Relaxed structures from a DFT study of these cases:
- an O vacancy near the interface of amorphous Al2O3 on amorphous InGaZnO4
- an O vacancy with added 2 H near the interface of amorphous Al2O3 on amorphous InGaZnO4

They can include metastable forms and reference structures, such as a clean host or a free molecule. Learned potentials proposed many of the starting structures, and made any amorphous part.

A periodic cell (Al52Ga20H2In20O157Zn20, charge +4), relaxed in r2SCAN:
271
Lattice="11 0 0 0 11 0 0 0 25.6374" pbc="T T T"
O 7.498 9.44 0.245
O 0.235 9.875 0.243
Ga 8.257 3.727 0.29
In 2.534 3.899 0.452
Zn 6.896 0.224 0.691
Zn 3.488 0.517 0.683
O 5.613 7.179 0.717
In 9.35 9.059 1.025
Ga 5.628 5.272 1.058
In 10.858 6.103 1.052
In 3.493 7.453 1.147
O 5.755 3.2 1.165
O 8.913 5.287 1.156
O 1.322 7.658 1.204
O 3.769 5.311 1.423
O 9.047 2.644 1.596
Zn 10.943 2.837 1.601
O 0.363 0.92 1.735
O 2.994 2.155 1.736
O 3.232 9.869 1.722
Zn 1.366 9.597 1.854
O 0.936 4.435 2.079
O 5.739 0.263 2.402
O 8.698 10.586 2.418
O 9.655 7.504 2.527
Ga 5.625 2.098 2.552
O 6.331 5.554 2.846
Zn 8.37 5.892 2.946
Ga 10.27 0.272 3.045
O 4.113 7.677 3.187
Zn 8.726 2.908 3.44
Ga 2.727 2.048 3.529
O 0.324 9.691 3.537
In 4.147 9.876 3.573
Ga 1.576 4.874 3.711
O 7.029 2.149 3.8
O 4.489 2.705 3.924
Zn 4.901 4.696 3.903
Ga 10.687 7.913 3.997
O 1.005 6.583 4.052
In 7.261 10.904 4.076
In 5.925 7.315 4.239
O 10.024 1.489 4.399
O 9.394 4.445 4.414
O 2.838 0.471 4.494
O 1.542 3.148 4.498
O 5.904 9.38 4.53
Zn 2.831 7.144 4.57
O 3.171 5.178 4.704
O 7.87 6.889 4.845
Zn 1.408 10.132 5.117
O 2.902 8.926 5.278
O 8.702 10.034 5.346
Ga 5.834 2.494 5.42
Zn 10.76 3.29 5.417
O 6.131 4.337 5.454
O 10.546 8.047 5.807
O 6.6 0.911 5.934
In 8.138 5.058 5.953
O 4.977 6.888 6.134
In 9.686 0.562 6.327
Zn 3.17 0.85 6.476
In 2.711 3.95 6.493
In 8.506 8.263 6.467
O 4.329 2.425 6.615
O 0.718 4.665 6.825
Zn 0.133 6.485 6.819
O 0.569 10.642 6.77
O 9.748 2.611 6.976
In 3.971 8.438 7.035
O 1.768 2.168 7.31
Zn 5.538 5.394 7.295
O 9.135 6.393 7.402
O 4.148 10.492 7.509
O 7.281 4.356 7.747
O 1.661 7.622 7.652
O 6.89 8.821 7.724
In 6.298 10.854 7.691
Ga 0.769 9.217 7.928
O 8.431 0.404 8.044
O 3.983 4.518 8.117
In 8.124 2.554 8.422
Ga 4.527 2.688 8.547
In 0.227 3.341 8.519
O 6.161 1.807 8.698
Zn 1.643 0.849 8.757
O 10.085 9.08 8.778
Zn 8.201 5.6 9.005
O 4.071 8.276 9.148
O 5.979 6.126 9.282
O 1.841 9.975 9.275
O 3.483 1.29 9.499
O 9.369 3.971 9.532
Zn 2.261 7.291 9.475
O 10.956 1.422 9.574
In 6.261 8.188 9.641
Ga 3.719 10.138 9.678
In 9.524 10.978 9.757
O 5.69 10.288 9.948
O 1.699 3.803 10.012
Ga 9.952 7.813 10.139
Ga 4.683 5.205 10.233
O 8.244 7.188 10.288
O 4.654 3.39 10.373
O 0.438 6.835 10.365
Zn 6.231 1.21 10.567
O 8.223 1.456 10.581
O 3.126 6.203 10.813
Ga 2.959 2.623 10.852
H 0.858 1.443 10.999
O 10.097 9.48 11.432
H 0.062 9.631 11.399
O 1.701 1.242 11.478
In 9.127 3.089 11.492
In 1.117 5.162 11.504
O 3.516 9.433 11.652
O 5.315 5.686 12.038
Zn 7.389 6.355 11.985
Ga 4.26 7.282 12.006
O 5.942 8.23 12.056
O 5.385 1.105 12.246
O 10.89 3.588 12.319
Zn 5.244 10.193 12.311
O 8.162 4.671 12.386
O 3.019 3.148 12.694
O 8.384 7.823 13.196
Ga 1.945 1.662 13.268
Ga 9.894 8.869 13.334
Ga 2.491 9.232 13.264
Zn 4.386 4.429 13.389
O 0.695 8.373 13.384
O 3.236 7.448 13.454
O 8.097 2.082 13.613
O 0.784 5.54 13.558
Ga 6.195 1.854 13.677
Ga 6.77 8.401 13.875
O 1.961 10.932 13.879
O 6.063 3.656 13.957
Al 7.826 4.093 14.026
Al 0.051 3.982 14.118
O 6.383 10.172 14.077
O 0.669 2.286 14.388
Al 0.796 6.993 14.537
O 9.63 10.052 14.686
O 9.428 3.859 14.897
In 9.414 1.13 15
O 7.48 5.635 14.959
O 3.277 9.24 15.082
O 4.167 5.646 15.172
O 5.753 7.591 15.24
O 5.406 1.411 15.347
Al 3.707 7.499 15.298
O 10.28 7.295 15.438
O 3.088 3.366 15.707
O 2.046 6.772 15.702
Al 2.15 10.449 15.68
Al 6.248 10.894 15.708
Al 5.842 5.716 15.786
O 0.719 4.275 15.943
Al 8.734 6.499 15.937
Al 2.508 5.04 16.027
Al 1.367 2.533 16.137
Al 9.938 9.005 16.225
O 7.868 0.35 16.273
O 2.267 1.048 16.308
O 8.241 8.227 16.296
O 0.629 9.67 16.299
Al 4.635 2.743 16.354
O 10.541 1.936 16.603
Al 9.767 3.622 16.741
O 5.759 4.114 16.69
O 5.6 9.708 16.802
Al 6.587 8.187 16.964
O 8.942 5.212 17.162
O 8.067 2.867 17.267
O 3.977 7.637 17.274
O 6.64 6.367 17.371
Al 7.253 4.41 17.615
O 2.821 10.196 17.633
Al 7.885 1.207 17.831
O 2.534 5.204 17.803
Al 4.246 9.278 17.846
O 4.321 1.978 17.896
Al 1.082 9.621 18.026
Al 2.671 1.102 18.143
O 1.556 2.629 18.052
Al 2.741 6.868 18.324
O 10.165 9.124 18.334
O 10.332 3.562 18.516
O 1.396 7.987 18.54
O 6.472 0.544 18.641
Al 10.889 1.814 18.654
Al 1.184 4.335 18.669
O 6.783 8.496 18.724
O 0.911 0.22 18.788
O 9.328 0.834 18.767
O 0.144 5.782 18.847
Al 9.472 5.094 19.224
Al 7.222 6.786 19.188
Al 10.726 7.461 19.239
O 7.483 4.791 19.331
O 8.97 6.883 19.326
Al 5.128 1.545 19.46
O 4.562 9.344 19.631
Al 9.469 10.279 19.592
Al 6.383 9.97 19.801
O 3.362 0.923 19.861
O 3.439 6.738 19.946
O 0.452 1.904 20.428
O 1.874 4.251 20.357
O 5.944 6.403 20.373
O 5.992 2.826 20.45
O 8.003 10.174 20.499
Al 0.978 0.183 20.692
Al 6.142 4.639 20.807
Al 4.827 7.77 20.762
O 2.106 9.772 20.84
O 5.572 0.371 20.877
O 9.766 4.742 20.936
Al 3.78 10.517 20.931
O 0.129 7.494 20.968
O 10.473 10.29 21.002
Al 2.939 5.487 21.084
Al 1.276 2.995 21.474
O 6.183 8.802 21.465
O 4.368 4.583 21.66
Al 6.584 1.674 21.821
Al 0.038 5.807 21.816
Al 1.675 8.175 21.766
O 3.593 8.189 22.041
Al 7.581 9.629 22.133
O 1.797 6.269 22.18
O 8.253 2.34 22.253
O 7.182 4.851 22.315
Al 8.877 4.192 22.386
O 0.963 0.452 22.511
O 2.66 2.445 22.505
O 0.368 3.938 22.622
O 3.857 10.934 22.75
Al 10.595 10.21 22.826
Al 4.114 3.358 22.914
O 6.98 0.105 23.03
O 9.048 9.069 22.975
O 5.584 2.391 23.136
O 9.76 5.94 23.089
Al 2.437 0.828 23.292
O 0.761 8.847 23.271
Al 6.558 5.739 23.722
O 4.999 6.419 23.7
Al 9.229 7.455 23.749
Al 4.096 7.878 23.68
Al 5.327 10.809 23.749
Al 8.655 1.679 23.867
O 9.975 0.508 24.181
O 9.284 3.525 24.234
O 7.546 7.149 24.23
Al 0.071 3.889 24.314
O 5.305 9.109 24.269
O 4.024 3.454 24.69
O 2.789 8.027 24.839
O 2.116 0.494 24.958
Al 5.675 2.61 25.019
Al 1.009 8.379 25.008
O 6.663 4.596 25.124
O 7.462 1.934 25.194
O 0.962 5.128 25.168
O 10.229 7.646 25.218
Al 6.479 8.183 25.219
O 5.153 0.784 25.256
O 0.589 2.55 25.346
Al 0.405 0.704 25.477

A periodic cell (Al52Ga20H2In20O157Zn20, charge +2), relaxed in r2SCAN:
271
Lattice="11 0 0 0 11 0 0 0 25.6374" pbc="T T T"
O 7.568 9.502 0.213
O 0.281 9.942 0.238
Ga 8.299 3.773 0.31
In 2.575 3.965 0.5
O 5.668 7.198 0.64
Zn 3.582 0.564 0.723
Zn 7.018 0.288 0.753
In 9.406 9.131 1.028
Ga 5.69 5.316 1.055
O 8.949 5.361 1.067
In 3.558 7.517 1.139
O 5.866 3.275 1.156
In 10.929 6.176 1.16
O 1.387 7.752 1.159
O 3.839 5.38 1.371
O 9.092 2.699 1.615
O 0.393 1.001 1.749
O 3.048 2.214 1.675
Zn 10.996 2.931 1.657
O 3.285 9.918 1.736
Zn 1.416 9.674 1.863
O 0.904 4.536 2.172
O 5.795 0.36 2.368
O 8.699 10.697 2.375
O 9.566 7.583 2.506
Ga 5.739 2.188 2.557
O 6.355 5.619 2.853
Zn 8.378 5.87 2.897
Ga 10.268 0.38 3.044
O 4.197 7.736 3.142
Ga 2.764 2.096 3.467
Zn 8.809 2.969 3.493
O 0.274 9.778 3.462
In 4.135 9.945 3.637
O 0.974 6.788 3.724
O 7.095 2.236 3.831
O 4.52 2.803 3.829
Zn 4.862 4.805 3.881
Ga 1.249 4.949 3.969
Ga 10.619 8.015 3.956
In 7.256 10.976 4.059
O 9.32 4.649 4.236
O 1.511 3.086 4.327
In 5.941 7.379 4.32
O 2.794 0.513 4.438
Zn 2.783 7.191 4.354
O 10.009 1.528 4.455
O 5.928 9.434 4.471
O 3.112 5.261 4.587
O 7.847 7.012 5.005
Zn 1.366 10.118 5.062
O 2.857 8.921 5.19
Ga 5.697 2.578 5.385
O 8.642 10.11 5.389
O 6.103 4.394 5.507
Zn 0.038 3.017 5.637
O 6.256 0.894 5.75
O 10.605 8.243 5.75
O 0.76 5.004 5.922
In 8.225 5.12 5.915
O 4.888 6.931 6.144
In 9.638 0.566 6.414
O 4.056 2.575 6.435
In 2.669 4.226 6.426
Zn 2.716 1.041 6.521
In 8.588 8.347 6.584
O 0.646 10.806 6.727
Zn 0.253 6.666 6.756
O 9.706 2.607 7.037
O 1.456 2.543 7.086
In 3.749 8.396 7.053
Zn 5.628 5.525 7.293
O 9.348 6.411 7.315
O 3.912 10.604 7.319
In 6.145 10.942 7.54
O 1.686 7.781 7.687
O 6.822 8.944 7.669
O 7.391 4.564 7.781
Ga 0.697 9.357 7.896
O 8.223 0.535 8.01
O 3.961 4.615 8.146
Ga 4.339 2.764 8.313
O 5.972 1.968 8.396
In 7.991 2.658 8.422
O 9.987 9.022 8.541
In 0.2 2.727 8.748
Zn 8.613 5.618 8.952
O 3.151 1.568 9.105
O 4.093 8.579 9.129
O 5.829 6.281 9.203
Ga 3.484 10.616 9.178
O 1.706 9.951 9.389
O 9.524 3.918 9.486
In 6.318 8.279 9.589
Zn 2.311 7.882 9.921
O 10.36 1.205 10.034
O 1.579 3.781 9.996
Ga 4.556 5.25 10.011
O 5.204 10.815 9.96
In 8.561 10.795 9.992
Ga 10.005 8.023 10.127
O 8.371 7.104 10.229
O 4.601 3.373 10.432
O 0.492 6.989 10.428
Zn 5.768 1.642 10.478
O 7.683 1.868 10.531
Ga 2.761 2.573 10.737
O 3.12 6.173 10.834
Zn 0.669 10.943 10.756
O 2.175 0.923 11.435
In 9.237 2.952 11.352
In 1.012 5.213 11.423
O 10.234 9.514 11.352
O 3.185 8.973 11.706
Zn 4.846 10.031 11.717
O 5.495 5.658 11.943
Zn 7.551 6.319 11.892
Ga 4.253 7.118 12.106
O 5.786 8.333 12.115
O 10.977 3.398 12.261
O 8.369 4.63 12.361
O 4.928 0.841 12.543
O 3.164 3.01 12.66
Zn 4.862 3.953 12.659
H 8.293 0.356 12.948
Ga 3.092 1.165 13.013
O 8.329 7.864 13.136
Ga 9.934 8.852 13.056
O 8.224 1.234 13.356
Ga 2.423 8.962 13.387
O 0.653 5.391 13.526
O 0.67 8.226 13.512
O 3.281 7.197 13.605
Ga 6.263 1.332 13.745
O 6.373 3.203 13.671
Ga 6.705 8.528 13.795
H 0.986 1.254 13.892
Al 7.872 4.13 13.947
O 2.111 10.882 13.93
Al 0.047 3.745 14.015
O 6.517 10.308 14.264
O 0.572 1.968 14.416
O 9.712 9.97 14.516
Al 0.732 6.784 14.567
O 9.336 3.411 14.776
O 7.499 5.559 14.927
In 9.551 0.994 15.099
O 5.841 7.599 15.249
O 3.196 9.075 15.169
Al 3.686 7.364 15.395
O 5.498 1.372 15.502
O 4.218 5.622 15.465
O 10.246 7.14 15.466
O 1.985 6.609 15.739
O 3.098 3.273 15.777
O 0.617 4.057 15.846
Al 5.9 5.708 15.819
Al 2.171 10.349 15.78
Al 9.974 8.899 15.946
Al 6.346 10.883 15.946
Al 8.672 6.47 16.013
Al 2.618 4.958 16.064
Al 1.421 2.426 16.184
O 8.309 8.247 16.325
O 8.021 0.244 16.399
O 2.321 0.958 16.369
Al 4.677 2.707 16.423
O 0.559 9.648 16.369
O 10.618 1.809 16.722
Al 9.855 3.506 16.729
O 5.878 4.041 16.656
O 5.582 9.651 16.876
Al 6.638 8.182 16.956
O 8.994 5.077 17.066
O 8.159 2.753 17.315
O 6.8 6.348 17.32
O 3.984 7.56 17.337
Al 7.359 4.287 17.603
O 2.802 10.098 17.676
O 2.536 5.119 17.839
Al 7.987 1.134 17.938
Al 4.233 9.192 17.909
O 4.348 1.949 17.966
O 1.61 2.581 18.097
Al 1.026 9.559 18.124
Al 2.696 1.033 18.214
Al 2.752 6.784 18.372
O 10.386 3.519 18.54
O 6.511 0.478 18.637
O 1.429 7.91 18.558
O 10.275 9.088 18.64
Al 10.943 1.77 18.711
Al 1.225 4.269 18.747
O 6.837 8.439 18.732
O 0.967 0.201 18.851
O 9.389 0.813 18.917
O 0.199 5.722 18.937
Al 7.281 6.731 19.172
O 7.548 4.722 19.309
Al 9.536 5.019 19.286
O 9.021 6.791 19.308
Al 10.765 7.418 19.31
Al 5.167 1.471 19.505
O 4.605 9.276 19.666
Al 9.528 10.258 19.738
Al 6.425 9.893 19.837
O 3.414 0.831 19.909
O 3.486 6.687 19.984
O 5.986 6.337 20.325
O 1.938 4.218 20.413
O 0.519 1.908 20.481
O 6.053 2.766 20.46
O 8.028 10.132 20.553
Al 1.023 0.185 20.767
Al 6.183 4.584 20.808
Al 4.888 7.704 20.792
O 5.629 0.305 20.895
O 2.098 9.738 20.859
O 9.822 4.691 20.998
O 0.152 7.454 21.04
Al 3.804 10.408 21
Al 2.994 5.456 21.135
O 10.496 10.364 21.145
Al 1.343 2.978 21.548
O 6.257 8.719 21.478
O 4.431 4.54 21.654
Al 1.695 8.17 21.811
Al 6.641 1.626 21.852
Al 0.106 5.774 21.883
O 3.651 8.27 22.023
O 1.877 6.285 22.216
Al 7.617 9.593 22.191
O 8.296 2.333 22.274
O 7.221 4.856 22.3
Al 8.892 4.184 22.428
O 2.742 2.438 22.534
O 1.051 0.472 22.572
O 0.497 3.99 22.68
O 3.912 10.927 22.789
Al 4.182 3.355 22.947
Al 10.646 10.248 22.928
O 7.017 0.091 23.039
O 9.098 9.079 23.033
O 5.642 2.379 23.144
O 9.812 5.936 23.132
O 0.81 8.864 23.303
Al 2.52 0.845 23.353
O 5.04 6.45 23.543
Al 6.594 5.774 23.696
Al 4.164 7.921 23.665
Al 9.294 7.46 23.795
Al 5.384 10.841 23.795
Al 8.735 1.73 23.9
O 10.035 0.553 24.212
O 9.341 3.546 24.219
O 7.587 7.178 24.203
O 5.38 9.129 24.26
Al 0.119 3.968 24.364
O 4.085 3.491 24.705
O 2.862 8.07 24.815
O 2.18 0.542 25.01
Al 5.739 2.652 25.032
Al 1.071 8.413 25.041
O 6.704 4.625 25.074
O 7.527 1.969 25.199
O 1.013 5.196 25.224
O 10.286 7.685 25.247
Al 6.565 8.232 25.219
O 5.219 0.829 25.27
O 0.629 2.613 25.367
Al 0.472 0.778 25.525

A periodic cell (Al52Ga20H2In20O157Zn20, charge +2), relaxed in r2SCAN:
271
Lattice="11 0 0 0 11 0 0 0 25.6374" pbc="T T T"
O 7.579 9.48 0.211
O 0.298 9.925 0.218
Ga 8.316 3.765 0.293
In 2.589 3.964 0.48
O 5.672 7.174 0.599
Zn 7.021 0.269 0.75
Zn 3.587 0.58 0.728
Ga 5.705 5.302 1.035
O 8.949 5.362 1.049
In 9.424 9.123 1.01
O 5.875 3.271 1.143
In 10.934 6.169 1.145
In 3.573 7.511 1.13
O 1.405 7.74 1.141
O 3.853 5.372 1.364
O 9.119 2.708 1.602
Zn 0.026 2.929 1.643
O 0.399 0.993 1.728
O 3.032 2.228 1.675
O 3.293 9.928 1.732
Zn 1.427 9.665 1.849
O 0.908 4.548 2.176
O 5.797 0.379 2.364
O 8.711 10.697 2.354
O 9.587 7.581 2.496
Ga 5.765 2.209 2.564
O 6.368 5.63 2.83
Zn 8.388 5.873 2.885
Ga 10.276 0.387 3.029
O 4.21 7.753 3.129
Ga 2.765 2.133 3.474
Zn 8.84 2.992 3.481
O 0.288 9.789 3.453
In 4.156 9.981 3.625
O 1.006 6.827 3.729
O 7.128 2.26 3.817
O 4.526 2.835 3.814
Zn 4.864 4.836 3.855
Ga 10.632 8.029 3.949
In 7.268 0.005 4.032
Ga 1.27 4.986 3.966
O 9.33 4.671 4.245
In 5.947 7.396 4.306
O 2.801 0.55 4.438
O 10.039 1.548 4.433
O 1.521 3.124 4.355
Zn 2.812 7.23 4.377
O 5.95 9.449 4.451
O 3.125 5.295 4.578
O 7.85 7.03 4.991
Zn 1.391 10.151 5.043
O 2.897 8.971 5.193
Ga 5.656 2.624 5.392
O 8.637 10.16 5.385
O 6.1 4.427 5.492
O 6.17 0.912 5.664
Zn 0.048 3.097 5.663
O 10.589 8.279 5.742
O 0.774 5.073 5.929
In 8.213 5.141 5.915
O 4.884 6.977 6.134
In 9.663 0.615 6.383
In 2.681 4.308 6.448
Zn 2.687 1.105 6.534
O 4.025 2.621 6.451
In 8.567 8.378 6.558
O 0.674 10.867 6.707
Zn 0.248 6.731 6.768
O 9.691 2.659 7.019
O 1.443 2.628 7.15
In 3.808 8.479 7.056
Zn 5.618 5.598 7.317
O 9.332 6.445 7.326
O 3.916 10.698 7.357
In 6.155 10.974 7.444
O 6.78 8.975 7.614
O 1.713 7.884 7.679
O 7.361 4.582 7.779
Ga 0.717 9.447 7.91
O 8.219 0.558 7.956
O 3.971 4.702 8.121
O 5.94 1.965 8.348
Ga 4.323 2.848 8.342
In 7.959 2.659 8.388
O 10.006 9.08 8.546
In 0.155 2.786 8.785
Zn 8.559 5.646 8.959
O 4.146 8.7 9.129
O 3.123 1.656 9.201
O 5.925 6.393 9.222
Ga 3.524 10.697 9.221
O 1.721 10.067 9.41
O 9.428 3.893 9.517
In 6.389 8.432 9.647
Zn 2.366 8.017 9.842
In 8.527 10.753 9.932
O 10.3 1.22 10.01
O 1.444 3.851 10.141
Ga 4.759 5.323 10.136
Ga 10.045 8.049 10.116
O 5.1 10.943 10.191
O 4.634 3.446 10.327
O 8.489 7.054 10.306
O 0.607 7.136 10.391
Zn 5.719 1.744 10.454
O 7.623 1.747 10.507
O 3.225 6.302 10.737
Zn 0.644 0.002 10.761
Ga 2.792 2.72 10.778
O 10.176 9.566 11.33
In 9.075 2.901 11.352
In 1.343 5.484 11.406
O 1.838 1.274 11.609
O 3.157 9.063 11.718
O 5.486 5.789 11.963
Zn 7.637 6.26 11.966
Ga 4.271 7.323 12.038
Zn 4.762 10.236 11.972
H 0.492 2.316 12.111
O 5.759 8.505 12.11
O 8.302 4.507 12.409
O 10.781 2.891 12.485
O 3.059 3.339 12.602
O 4.606 0.99 12.843
Ga 9.881 8.87 13.02
O 8.313 7.832 13.135
Ga 2.777 1.429 13.211
Zn 4.565 4.433 13.152
O 0.615 5.299 13.376
O 0.607 8.147 13.43
Ga 2.331 8.982 13.365
O 3.22 7.147 13.492
O 7.941 1.869 13.667
Ga 6.057 1.614 13.824
Ga 6.7 8.536 13.775
O 6.051 3.482 13.886
O 1.947 10.798 13.943
Al 7.841 3.869 13.99
Al 0.137 3.715 14.092
H 0.859 1.248 14.201
O 6.511 10.3 14.218
O 1.227 2.147 14.33
Al 0.718 6.701 14.478
O 9.703 9.957 14.504
O 9.493 3.556 14.835
In 9.217 0.947 15.043
O 7.535 5.413 14.96
O 3.197 9.018 15.116
O 5.847 7.528 15.201
O 4.239 5.527 15.274
Al 3.689 7.303 15.295
O 10.262 7.044 15.416
O 5.514 1.358 15.618
O 2.005 6.535 15.625
O 3.187 3.222 15.828
O 0.791 4.077 15.847
Al 5.922 5.624 15.782
Al 2.144 10.274 15.756
Al 9.988 8.823 15.892
Al 6.297 10.813 15.884
Al 2.6 4.892 16.033
Al 8.699 6.362 15.985
Al 1.528 2.385 16.193
O 8.344 8.156 16.291
O 2.363 0.869 16.387
O 10.641 1.76 16.436
O 0.565 9.534 16.367
O 7.954 0.091 16.455
Al 4.707 2.668 16.534
Al 9.855 3.43 16.681
O 5.837 4.034 16.767
O 5.578 9.572 16.843
Al 6.674 8.128 16.921
O 9.022 5.015 17.121
O 8.145 2.667 17.226
O 6.811 6.306 17.304
O 3.983 7.465 17.274
Al 7.377 4.226 17.599
O 2.801 9.993 17.685
O 2.557 5.066 17.812
Al 7.952 1.063 17.935
Al 4.244 9.095 17.878
O 4.318 1.891 18.048
O 1.599 2.498 18.079
Al 1.03 9.467 18.122
Al 2.703 0.918 18.229
Al 2.78 6.719 18.36
O 10.386 3.408 18.481
O 1.43 7.809 18.539
O 6.494 0.431 18.674
Al 10.968 1.703 18.739
Al 1.245 4.206 18.716
O 6.874 8.403 18.702
O 10.295 9.018 18.668
O 0.97 0.132 18.834
O 9.41 0.756 18.849
O 0.197 5.629 18.922
Al 7.295 6.691 19.137
O 7.564 4.623 19.307
Al 9.532 4.939 19.25
O 9.029 6.716 19.305
Al 10.766 7.335 19.298
Al 5.141 1.388 19.561
O 4.627 9.193 19.64
Al 9.542 10.211 19.724
Al 6.436 9.841 19.823
O 3.378 0.716 19.953
O 3.514 6.634 19.971
O 6.011 6.274 20.29
O 1.964 4.159 20.384
O 0.541 1.853 20.479
O 6.052 2.694 20.476
O 8.039 10.116 20.54
Al 1.061 0.124 20.756
Al 6.206 4.521 20.782
Al 4.927 7.64 20.778
O 2.072 9.637 20.828
O 5.621 0.224 20.925
O 9.837 4.613 20.974
O 0.147 7.38 21.027
Al 3.796 10.265 21.032
Al 3.016 5.399 21.113
O 10.504 10.35 21.134
Al 1.368 2.932 21.535
O 6.301 8.653 21.453
O 4.45 4.488 21.636
Al 1.681 8.105 21.792
Al 6.654 1.565 21.854
Al 0.117 5.71 21.86
O 3.691 8.286 21.989
O 1.905 6.245 22.188
Al 7.634 9.557 22.175
O 8.304 2.289 22.265
O 7.231 4.814 22.28
Al 8.893 4.133 22.405
O 2.762 2.396 22.525
O 1.085 0.41 22.558
O 0.535 3.96 22.664
O 3.914 10.87 22.806
Al 4.203 3.312 22.934
Al 10.66 10.215 22.912
O 7.039 0.052 23.041
O 9.117 9.046 23.017
O 5.652 2.323 23.146
O 9.831 5.891 23.114
Al 2.539 0.809 23.349
O 0.815 8.814 23.284
O 5.059 6.441 23.47
Al 4.188 7.913 23.64
Al 6.605 5.752 23.664
Al 9.317 7.423 23.773
Al 5.398 10.823 23.794
Al 8.746 1.698 23.894
O 10.055 0.53 24.194
O 9.354 3.518 24.197
O 7.606 7.149 24.181
O 5.408 9.107 24.242
Al 0.129 3.955 24.344
O 4.102 3.475 24.69
O 2.884 8.05 24.793
O 2.193 0.537 25.009
Al 5.756 2.631 25.026
O 6.714 4.604 25.047
Al 1.089 8.389 25.025
O 7.543 1.949 25.196
O 1.021 5.183 25.21
O 10.299 7.663 25.232
Al 6.591 8.209 25.198
O 5.232 0.808 25.273
O 0.639 2.603 25.35
Al 0.483 0.767 25.511
